Relaxed structures: amorphous Hf69Zn31 oxide

A learned potential made each cell by melting and quenching, and DFT then relaxed it at 0 K.

A cell of the glass, with its volume free (Hf26O64Zn12), relaxed in r2SCAN+rVV10:
102
Lattice="10.8083 0 0 0 10.8083 0 0 0 10.8083" pbc="T T T"
O 10.182 3.873 0.113
Hf 4.277 6.442 0.176
O 7.871 10.413 0.415
Hf 1.314 4.246 0.573
O 8.596 6.996 0.722
O 2.945 7.816 0.706
O 2.738 2.647 0.892
Hf 4.821 3.252 1.025
Zn 3.443 9.614 0.995
O 0.707 6.156 1.057
O 5.383 1.323 1.32
O 10.265 0.168 1.367
Zn 7.238 5.628 1.39
O 3.608 4.98 1.541
O 5.715 6.881 1.567
O 8.422 2.077 1.681
O 2.346 0.273 1.823
O 6.332 4.009 1.972
O 5.103 9.806 2.01
Hf 9.999 6.824 2.137
Hf 8.494 0.024 2.415
O 1.134 3.765 2.625
O 10.61 8.577 2.668
O 7.791 8.988 2.713
O 8.64 5.274 2.844
Hf 0.759 10.325 2.804
Hf 2.388 2.173 3.002
Zn 7.874 3.328 2.992
O 4.388 2.611 3.139
Hf 6.014 8.265 3.079
Zn 3.906 5.842 3.163
Hf 5.186 0.647 3.285
O 7.132 0.898 3.694
O 0.785 1.272 3.858
O 4.144 7.617 3.934
O 9.765 10.473 4.048
O 10.061 6.77 4.194
O 3.366 0.464 4.321
O 6.758 6.896 4.415
O 1.565 9.179 4.394
Zn 0.616 3.688 4.56
O 5.501 9.743 4.591
O 4.618 5.099 4.71
Zn 5.452 3.447 4.757
O 7.522 3.769 4.865
Hf 8.405 5.791 4.869
O 2.37 2.952 4.994
Hf 10.248 8.663 5.019
Hf 3.462 9.189 5.11
Zn 7.228 10.6 5.444
Zn 0.133 0.556 5.624
O 9.967 4.427 5.564
O 8.364 9.075 5.721
O 5.221 1.83 5.78
Hf 5.265 6.53 5.94
Hf 3.223 1.544 6.169
O 9.671 7.007 6.545
O 3.782 7.781 6.549
O 10.106 1.916 6.612
Hf 8.505 3.048 6.564
O 0.222 9.615 6.606
O 7.55 1.263 6.678
O 7.24 5.899 6.697
O 3.522 10.304 6.865
O 1.554 1.22 7.208
O 1.833 4.971 7.171
O 6.133 8.253 7.182
O 4.804 5.058 7.324
Hf 10.77 5.456 7.327
Hf 8.099 8.052 7.471
Hf 5.941 1.753 7.836
O 3.959 2.491 7.933
O 7.047 3.487 7.904
Zn 1.624 10.017 7.904
O 9.771 3.915 8.126
Hf 4.569 8.882 8.36
Hf 0.223 2.132 8.457
Hf 3.247 4.369 8.467
O 5.73 10.692 8.47
Hf 6.419 5.297 8.676
O 2.492 8.527 8.856
O 8.7 9.267 8.929
O 7.784 6.747 9.041
O 10.803 6.376 9.085
O 4.91 6.79 9.128
O 1.643 3.216 9.421
O 0.806 0.38 9.521
O 9.345 1.492 9.464
O 6.531 1.93 9.929
O 4.858 4.39 10.047
O 2.49 5.583 10.037
Zn 9.276 5.69 10.09
Hf 1.38 7.463 10.148
O 5.705 8.829 10.214
Hf 9.812 10.357 10.239
O 3.821 10.687 10.208
O 7.56 4.605 10.366
Zn 7.54 8.253 10.458
Hf 5.863 0.037 10.588
Zn 2.353 1.069 10.551
Hf 8.367 2.772 10.654
O 0.071 8.759 10.722

A cell of the glass, with its volume free (Hf26O64Zn12), relaxed in r2SCAN+rVV10:
102
Lattice="10.8055 0 0 0 10.8055 0 0 0 10.8055" pbc="T T T"
Hf 3.371 0.152 0.04
O 1.265 0.88 0.014
Zn 8.514 1.896 0.034
Zn 0.596 2.849 0.001
Zn 6.446 10.475 0.021
O 1.654 4.395 0.147
O 8.524 5.638 0.135
Zn 9.59 10.046 0.537
O 4.605 3.656 0.582
Hf 1.998 7.964 0.765
O 5.078 0.975 1.039
Zn 4.861 7.442 1.028
O 3.285 6.357 1.062
O 3.763 9.138 1.092
O 7.544 3.082 1.27
O 8.768 8.483 1.262
O 9.639 0.981 1.503
Hf 2.961 4.403 1.605
O 6.644 6.845 1.574
O 0.544 9.505 1.619
O 6.327 9.477 1.727
O 1.388 2.833 1.932
Hf 5.73 2.71 2.048
Hf 8.114 5.071 2.012
O 2.878 0.456 2.102
Hf 0.928 0.813 2.093
O 1.184 7.135 2.445
O 9.525 3.862 2.764
Hf 10.303 8.082 2.809
Hf 4.827 10.542 2.795
Zn 8.613 1.996 2.855
O 6.419 4.582 2.936
O 8.814 6.705 3.04
Hf 7.311 8.24 3.004
O 4.166 3.306 3.245
O 6.617 1.112 3.258
O 2.136 4.894 3.397
Hf 0.498 3.743 3.646
O 3.562 9.311 3.836
O 0.548 1.617 3.877
O 4.047 6.601 4.131
O 8.838 9.371 4.059
O 6.12 9.531 4.302
O 4.285 0.736 4.543
O 0.02 5.574 4.465
Hf 1.841 6.658 4.533
Hf 5.484 5.15 4.618
O 6.527 7.06 4.646
O 0.345 8.114 4.605
O 8.877 1.612 4.735
Hf 7.571 0.146 5.079
O 6.029 3.129 5.106
Hf 4.706 8.181 5.163
Hf 4.043 2.583 5.288
Hf 2.766 10.361 5.438
O 0.764 10.379 5.464
O 0.32 3.419 5.701
O 3.788 4.579 5.686
Hf 10.768 1.418 5.834
O 2.753 8.167 5.802
O 2.392 1.613 6.038
Hf 10.012 8.964 6.039
O 9.311 6.973 6.295
O 6.487 5.22 6.411
Hf 10.373 5.169 6.418
O 1.397 6.102 6.542
O 9.382 0.092 6.617
O 7.841 9.112 6.674
Hf 7.339 7.052 6.806
O 6.999 0.986 6.87
Hf 6.809 3.18 6.972
O 4.02 9.977 6.979
O 8.741 3.93 7.127
O 5.412 7.758 7.074
Zn 3.222 5.513 7.229
O 4.812 2.49 7.295
O 0.535 1.545 7.837
O 0.298 9.103 7.752
Zn 2.297 2.533 7.887
Zn 4.7 0.727 8.014
Zn 1.226 7.531 8.174
Hf 8.161 10.618 8.306
O 10.564 5.287 8.463
O 3.07 6.957 8.539
O 3.005 4.158 8.609
Hf 4.31 8.5 8.623
O 7.852 6.529 8.661
O 6.705 3.857 8.911
Hf 0.936 10.758 8.943
O 2.945 1.059 9.023
Hf 8.747 4.601 9.146
Zn 4.789 3.805 9.42
Zn 1.503 5.425 9.444
O 9.836 10.702 9.545
O 7.66 9.162 9.568
O 4.95 10.266 9.552
O 7.307 1.015 9.67
O 2.404 9.391 9.75
O 9.711 3.124 10.034
O 5.529 7.539 9.958
O 0.891 7.215 10.174
Hf 7.496 7.425 10.489

A cell of the glass, with its volume free (Hf26O64Zn12), relaxed in r2SCAN+rVV10:
102
Lattice="10.6925 0 0 0 10.6925 0 0 0 10.6925" pbc="T T T"
O 8.709 0.243 0.244
O 5.954 2.061 0.441
O 8.385 2.896 0.418
O 8.459 8.334 0.392
O 3.747 0.016 0.514
Hf 9.724 4.55 0.568
Hf 3.822 5.89 0.595
O 2.517 2.328 0.673
O 10.318 6.451 0.657
O 0.705 9.242 0.865
Hf 1.852 0.353 0.993
O 7.698 5.289 0.98
Zn 4.294 2.457 1.324
O 5.285 7.277 1.418
Hf 7.726 1.317 1.612
O 5.145 4.538 1.592
Zn 4.957 9.424 1.607
Hf 9.915 8.227 1.726
O 2.647 5.108 2.061
O 10.334 4.137 2.424
Hf 6.645 6.091 2.423
O 6.575 10.447 2.471
O 9.346 1.587 2.832
O 3.559 9.167 2.937
O 1.428 0.554 2.957
O 7.899 7.537 3.105
O 4.328 2.369 3.202
O 7.133 2.644 3.166
O 9.331 9.656 3.216
O 10.572 7.037 3.274
Hf 1.077 5.397 3.398
Hf 3.973 4.32 3.58
Hf 9.06 3.343 3.947
O 7.907 5.125 3.872
O 5.281 5.861 3.957
Hf 7.421 9.369 4.011
Zn 4.228 7.68 4.092
Hf 10.424 0.436 4.174
O 2.602 6.542 4.219
Hf 2.746 10.408 4.349
Hf 5.875 1.792 4.519
O 2.202 3.975 4.475
O 4.69 0.177 4.729
O 10.344 4.884 4.827
Hf 9.191 6.614 4.755
O 7.343 0.401 5.035
O 10.51 2.34 5.018
O 0.896 9.614 5.037
O 5.901 8.384 5.114
O 5.081 3.535 5.271
Zn 6.593 4.866 5.377
O 2.314 1.351 5.616
Zn 1.94 7.605 5.656
O 8.439 8.313 5.708
O 7.9 3.079 5.827
O 3.295 9.032 5.789
O 9.579 0.127 6.012
O 0.043 7.231 6.002
Hf 1.308 3.172 6.125
O 8.108 5.844 6.492
Hf 5.018 9.892 6.501
O 5.733 1.409 6.708
Hf 10.295 9.088 6.792
O 5.544 5.495 7.017
Hf 6.781 7.438 6.962
Hf 7.92 0.812 7.08
O 3.194 4.176 7.318
O 6.85 9.585 7.323
Zn 2.174 0.516 7.406
Hf 5.05 3.253 7.354
O 0.056 4.407 7.37
O 2.28 6.9 7.502
Hf 8.749 4.039 7.56
O 4.863 7.879 7.629
Zn 0.462 6.234 7.756
O 1.452 2.195 7.897
O 1.307 9.579 7.895
O 9.096 2.149 8.077
Hf 3.888 5.981 8.169
O 3.937 10.445 8.189
O 9.222 10.092 8.326
O 6.727 3.521 8.424
Zn 2.932 8.627 8.481
O 10.269 7.758 8.581
O 7.306 7.587 8.894
O 6.909 0.735 8.979
O 4.164 2.402 9.032
O 8.593 4.934 9.39
Hf 2.109 3.105 9.541
Zn 0.22 9.512 9.602
Hf 7.763 9.632 9.648
Hf 5.046 0.661 9.699
Zn 8.984 6.871 9.737
Zn 9.781 1.691 9.837
O 2.763 4.986 9.809
O 5.317 5.465 9.824
O 3.6 7.451 9.927
Zn 5.63 7.642 9.977
O 0.794 0.743 10.079
O 0.248 3.484 10.162
Hf 6.717 3.986 10.394
O 5.858 9.545 10.432
